Relaxed structures from a DFT study of CH3N(C)CHCN(CH)CH3 adsorbed on Co(0001)

They can include metastable forms and reference structures, such as a clean host or a free molecule. Learned potentials proposed many of the starting structures, and made any amorphous part.

A slab (C6Co64H8N2, net moment 100.8 μB), relaxed in rev-vdW-DF2 with the first 32 atoms held:
80
Lattice="9.913 0 0 -4.9565 8.5849 0 0 0 22.5" pbc="T T F"
Co 0 1.431 6
Co 2.478 1.431 6
Co 4.957 1.431 6
Co 7.435 1.431 6
Co -1.239 3.577 6
Co 1.239 3.577 6
Co 3.717 3.577 6
Co 6.196 3.577 6
Co -2.478 5.723 6
Co 0 5.723 6
Co 2.478 5.723 6
Co 4.957 5.723 6
Co -3.717 7.87 6
Co -1.239 7.87 6
Co 1.239 7.87 6
Co 3.717 7.87 6
Co 1.239 0.715 8.001
Co 3.717 0.715 8.001
Co 6.196 0.715 8.001
Co 8.674 0.715 8.001
Co 0 2.862 8.001
Co 2.478 2.862 8.001
Co 4.957 2.862 8.001
Co 7.435 2.862 8.001
Co -1.239 5.008 8.001
Co 1.239 5.008 8.001
Co 3.717 5.008 8.001
Co 6.196 5.008 8.001
Co -2.478 7.154 8.001
Co 0 7.154 8.001
Co 2.478 7.154 8.001
Co 4.957 7.154 8.001
Co 0.001 1.421 10.024
Co 2.48 1.418 10.037
Co 4.955 1.436 10.032
Co 7.431 1.425 10.021
Co -1.234 3.564 10.011
Co 1.251 3.561 9.997
Co 3.717 3.574 10.021
Co 6.198 3.59 10.04
Co -2.48 5.724 10.025
Co 0.012 5.727 10.043
Co -3.735 7.86 10.032
Co -1.225 7.861 10.042
Co 1.236 7.861 10.043
Co 3.711 7.864 10.046
Co 2.491 5.71 10.06
Co 4.963 5.713 10.063
Co 0.022 2.841 11.941
Co -1.207 4.938 11.947
Co 1.238 0.722 11.977
Co 3.719 0.737 11.976
Co 6.177 0.749 11.96
Co 8.673 0.75 11.963
Co 7.427 2.83 11.955
Co 2.487 2.877 11.965
Co 4.96 2.9 11.972
Co 1.234 4.954 11.981
Co -2.486 7.236 11.997
Co 2.485 7.2 12.021
Co 4.936 7.186 12
Co 3.737 5.002 12.065
Co 6.207 4.99 12.088
Co -0.021 7.192 12.07
C -2.403 5.814 13.154
C 1.067 6.05 13.527
C 3.498 6.188 13.514
N -1.303 5.505 13.949
C -0.214 6.492 13.995
N 2.265 6.55 14.096
H 4.322 6.487 14.186
H -0.341 7.223 14.805
H -2.216 3.853 14.857
C -1.379 4.537 15.05
H 1.685 8.361 15.023
H -0.437 3.971 15.09
C 2.225 7.433 15.268
H 3.251 7.687 15.554
H -1.538 5.069 16.003
H 1.719 6.92 16.1

A slab (C6Co64H8N2, net moment 101.4 μB), relaxed in rev-vdW-DF2 with the first 32 atoms held:
80
Lattice="9.913 0 0 -4.9565 8.5849 0 0 0 22.5" pbc="T T F"
Co 0 1.431 6
Co 2.478 1.431 6
Co 4.957 1.431 6
Co 7.435 1.431 6
Co -1.239 3.577 6
Co 1.239 3.577 6
Co 3.717 3.577 6
Co 6.196 3.577 6
Co -2.478 5.723 6
Co 0 5.723 6
Co 2.478 5.723 6
Co 4.957 5.723 6
Co -3.717 7.87 6
Co -1.239 7.87 6
Co 1.239 7.87 6
Co 3.717 7.87 6
Co 1.239 0.715 8.001
Co 3.717 0.715 8.001
Co 6.196 0.715 8.001
Co 8.674 0.715 8.001
Co 0 2.862 8.001
Co 2.478 2.862 8.001
Co 4.957 2.862 8.001
Co 7.435 2.862 8.001
Co -1.239 5.008 8.001
Co 1.239 5.008 8.001
Co 3.717 5.008 8.001
Co 6.196 5.008 8.001
Co -2.478 7.154 8.001
Co 0 7.154 8.001
Co 2.478 7.154 8.001
Co 4.957 7.154 8.001
Co -0.001 1.431 10.032
Co 2.477 1.424 10.038
Co 4.959 1.427 10.037
Co 7.444 1.426 10.027
Co -1.236 3.579 10.031
Co 1.243 3.578 10.032
Co 3.727 3.574 10.028
Co 6.194 3.569 10.024
Co -2.471 5.731 10.02
Co 0.008 5.726 10.027
Co 2.487 5.729 10.025
Co 4.959 5.734 10.034
Co -1.235 7.872 10.036
Co 1.247 7.872 10.034
Co -3.732 7.851 10.07
Co 3.742 7.859 10.051
Co 1.264 0.728 12.001
Co 3.724 0.72 11.976
Co 6.204 0.717 11.976
Co 8.64 0.724 12.021
Co 4.96 2.841 11.976
Co 0.025 2.903 12.003
Co 2.51 2.875 11.96
Co 7.414 2.866 11.955
Co -1.237 5.02 11.955
Co 1.255 5.023 11.961
Co 3.679 4.974 12.008
Co 6.253 4.972 11.974
Co -2.449 7.163 11.976
Co 0.008 7.151 11.973
Co 2.475 7.175 11.966
Co 4.964 7.182 12.266
C 4.98 5.55 13.207
C -0.128 1.487 13.374
H -0.165 2.543 13.816
C 5.147 7.838 14.05
N 0.263 0.611 14.362
N 5.095 5.599 14.572
H 4.892 3.547 14.841
C 5.206 6.885 15.046
C 5.222 4.421 15.416
H 0.858 2.157 15.639
C 0.689 1.075 15.682
H 6.271 4.273 15.722
H 1.626 0.573 15.962
H 5.295 7.03 16.124
H 4.59 4.534 16.31
H -0.083 0.855 16.437

A slab (C6Co64H8N2, net moment 101.9 μB), relaxed in rev-vdW-DF2 with the first 32 atoms held:
80
Lattice="9.913 0 0 -4.9565 8.5849 0 0 0 22.5" pbc="T T F"
Co 0 1.431 6
Co 2.478 1.431 6
Co 4.957 1.431 6
Co 7.435 1.431 6
Co -1.239 3.577 6
Co 1.239 3.577 6
Co 3.717 3.577 6
Co 6.196 3.577 6
Co -2.478 5.723 6
Co 0 5.723 6
Co 2.478 5.723 6
Co 4.957 5.723 6
Co -3.717 7.87 6
Co -1.239 7.87 6
Co 1.239 7.87 6
Co 3.717 7.87 6
Co 1.239 0.715 8.001
Co 3.717 0.715 8.001
Co 6.196 0.715 8.001
Co 8.674 0.715 8.001
Co 0 2.862 8.001
Co 2.478 2.862 8.001
Co 4.957 2.862 8.001
Co 7.435 2.862 8.001
Co -1.239 5.008 8.001
Co 1.239 5.008 8.001
Co 3.717 5.008 8.001
Co 6.196 5.008 8.001
Co -2.478 7.154 8.001
Co 0 7.154 8.001
Co 2.478 7.154 8.001
Co 4.957 7.154 8.001
Co 2.493 1.437 10.033
Co 4.962 1.436 10.032
Co 7.441 1.431 10.034
Co 0.009 1.453 10.041
Co 3.714 3.564 10.045
Co 6.202 3.576 10.039
Co -2.469 5.716 10.028
Co -0.001 5.717 10.044
Co 2.489 5.721 10.021
Co 4.962 5.717 10.031
Co -3.708 7.854 10.014
Co -1.239 7.869 10.035
Co 1.237 7.869 10.038
Co 3.731 7.876 10.023
Co -1.23 3.579 10.057
Co 1.238 3.571 10.062
Co 1.215 0.648 11.946
Co 2.518 7.19 11.95
Co 3.767 0.695 12.03
Co 6.198 0.718 11.97
Co 8.685 0.727 11.971
Co 4.963 2.868 11.98
Co 7.436 2.854 11.98
Co -1.28 4.993 12.049
Co 3.748 5.002 11.959
Co 6.205 5.003 11.977
Co 1.3 5.07 12
Co -2.502 7.133 11.954
Co 4.956 7.146 11.966
Co 0.011 7.176 11.997
Co -0.025 2.857 12.068
Co 2.441 2.893 12.113
C 2.505 1.346 13.179
C -0.131 5.594 13.421
C 1.135 3.484 13.673
H -0.284 6.548 13.986
N 0.863 4.845 14.066
N 2.049 1.449 14.479
C 1.386 2.612 14.733
H 1.699 6.544 14.984
H 2.666 5.046 15.126
C 1.649 5.459 15.148
H -3.832 8.273 15.203
H -2.042 8.287 15.219
C 2.017 0.308 15.389
H 1.09 2.805 15.768
H 1.185 5.252 16.126
H 2.008 0.673 16.425

A slab (C6Co64H8N2, net moment 101.4 μB), relaxed in rev-vdW-DF2 with the first 32 atoms held:
80
Lattice="9.913 0 0 -4.9565 8.5849 0 0 0 22.5" pbc="T T F"
Co 0 1.431 6
Co 2.478 1.431 6
Co 4.957 1.431 6
Co 7.435 1.431 6
Co -1.239 3.577 6
Co 1.239 3.577 6
Co 3.717 3.577 6
Co 6.196 3.577 6
Co -2.478 5.723 6
Co 0 5.723 6
Co 2.478 5.723 6
Co 4.957 5.723 6
Co -3.717 7.87 6
Co -1.239 7.87 6
Co 1.239 7.87 6
Co 3.717 7.87 6
Co 1.239 0.715 8.001
Co 3.717 0.715 8.001
Co 6.196 0.715 8.001
Co 8.674 0.715 8.001
Co 0 2.862 8.001
Co 2.478 2.862 8.001
Co 4.957 2.862 8.001
Co 7.435 2.862 8.001
Co -1.239 5.008 8.001
Co 1.239 5.008 8.001
Co 3.717 5.008 8.001
Co 6.196 5.008 8.001
Co -2.478 7.154 8.001
Co 0 7.154 8.001
Co 2.478 7.154 8.001
Co 4.957 7.154 8.001
Co 0.002 1.44 10.021
Co 2.485 1.441 10.035
Co 4.955 1.436 10.024
Co 7.436 1.432 10.027
Co -1.235 3.579 10.038
Co 6.196 3.579 10.034
Co -2.475 5.718 10.036
Co 0.008 5.716 10.038
Co 2.486 5.722 10.034
Co 4.953 5.718 10.028
Co -3.708 7.863 10.022
Co -1.241 7.865 10.03
Co 1.242 7.872 10.031
Co 3.721 7.871 10.03
Co 1.261 3.561 10.071
Co 3.702 3.567 10.052
Co 1.189 0.677 11.975
Co 3.762 0.682 12.005
Co 6.187 0.731 11.96
Co 8.679 0.728 11.954
Co -0.024 2.871 11.975
Co 4.965 2.881 11.967
Co 7.433 2.859 11.974
Co -1.244 5.013 11.976
Co 1.215 5.021 12.004
Co 3.756 5.018 12.028
Co 6.192 5.008 11.975
Co -2.478 7.133 11.975
Co -0.027 7.168 11.962
Co 2.454 7.197 11.999
Co 4.981 7.159 11.952
Co 2.481 2.889 12.257
C 2.469 1.263 13.206
C 2.612 5.786 13.374
H 2.649 6.837 13.822
C 2.245 3.55 14.032
N 2.149 4.911 14.334
N 2.316 1.315 14.566
H -2.427 7.851 14.837
C 2.174 2.602 15.031
C 2.208 0.14 15.417
C 1.645 5.379 15.625
H 1.441 6.454 15.557
H -3.791 8.575 15.743
H 0.712 4.85 15.865
H 2.06 2.753 16.106
H 2.856 0.256 16.299
H 2.385 5.195 16.42

A slab (C6Co64H8N2, net moment 101.7 μB), relaxed in rev-vdW-DF2 with the first 32 atoms held:
80
Lattice="9.913 0 0 -4.9565 8.5849 0 0 0 22.5" pbc="T T F"
Co 0 1.431 6
Co 2.478 1.431 6
Co 4.957 1.431 6
Co 7.435 1.431 6
Co -1.239 3.577 6
Co 1.239 3.577 6
Co 3.717 3.577 6
Co 6.196 3.577 6
Co -2.478 5.723 6
Co 0 5.723 6
Co 2.478 5.723 6
Co 4.957 5.723 6
Co -3.717 7.87 6
Co -1.239 7.87 6
Co 1.239 7.87 6
Co 3.717 7.87 6
Co 1.239 0.715 8.001
Co 3.717 0.715 8.001
Co 6.196 0.715 8.001
Co 8.674 0.715 8.001
Co 0 2.862 8.001
Co 2.478 2.862 8.001
Co 4.957 2.862 8.001
Co 7.435 2.862 8.001
Co -1.239 5.008 8.001
Co 1.239 5.008 8.001
Co 3.717 5.008 8.001
Co 6.196 5.008 8.001
Co -2.478 7.154 8.001
Co 0 7.154 8.001
Co 2.478 7.154 8.001
Co 4.957 7.154 8.001
Co 0.001 1.433 10.008
Co 7.437 1.429 10.048
Co -1.234 3.572 10.039
Co 1.245 3.574 10.035
Co 3.715 3.577 10.014
Co 6.195 3.567 10.048
Co -2.471 5.713 10.001
Co 0.005 5.724 10.034
Co 2.482 5.722 10.037
Co 4.956 5.718 10.025
Co -3.717 7.869 10.028
Co -1.234 7.887 10.05
Co 1.245 7.868 10.033
Co 3.719 7.866 10.025
Co 2.495 1.42 10.05
Co 4.937 1.423 10.066
Co 1.217 0.724 12.004
Co 6.225 0.711 12.002
Co 8.709 0.694 11.959
Co 0.027 2.852 11.963
Co 2.507 2.868 11.968
Co 4.978 2.888 12.025
Co 7.476 2.866 12.02
Co -1.228 5.022 11.956
Co 1.25 5.004 11.975
Co 3.73 5.002 11.968
Co 6.196 5.036 11.953
Co -2.481 7.12 11.983
Co 0.02 7.148 11.97
Co 4.947 7.145 11.97
Co 2.494 7.15 11.97
Co 3.729 0.711 12.309
C -2.641 8.483 13.26
C 6.175 2.275 13.414
H 7.072 2.819 13.859
C 4.384 0.897 14.091
N 5.595 1.515 14.401
N -2.536 8.41 14.62
H 5.495 7.566 14.876
C 3.587 0.377 15.092
C -3.512 7.743 15.469
C 6.196 1.391 15.728
H 7.22 1.783 15.692
H -3.12 6.776 15.824
H 6.224 0.332 16.022
H 3.755 0.383 16.171
H -3.755 8.38 16.332
H 5.613 1.96 16.47
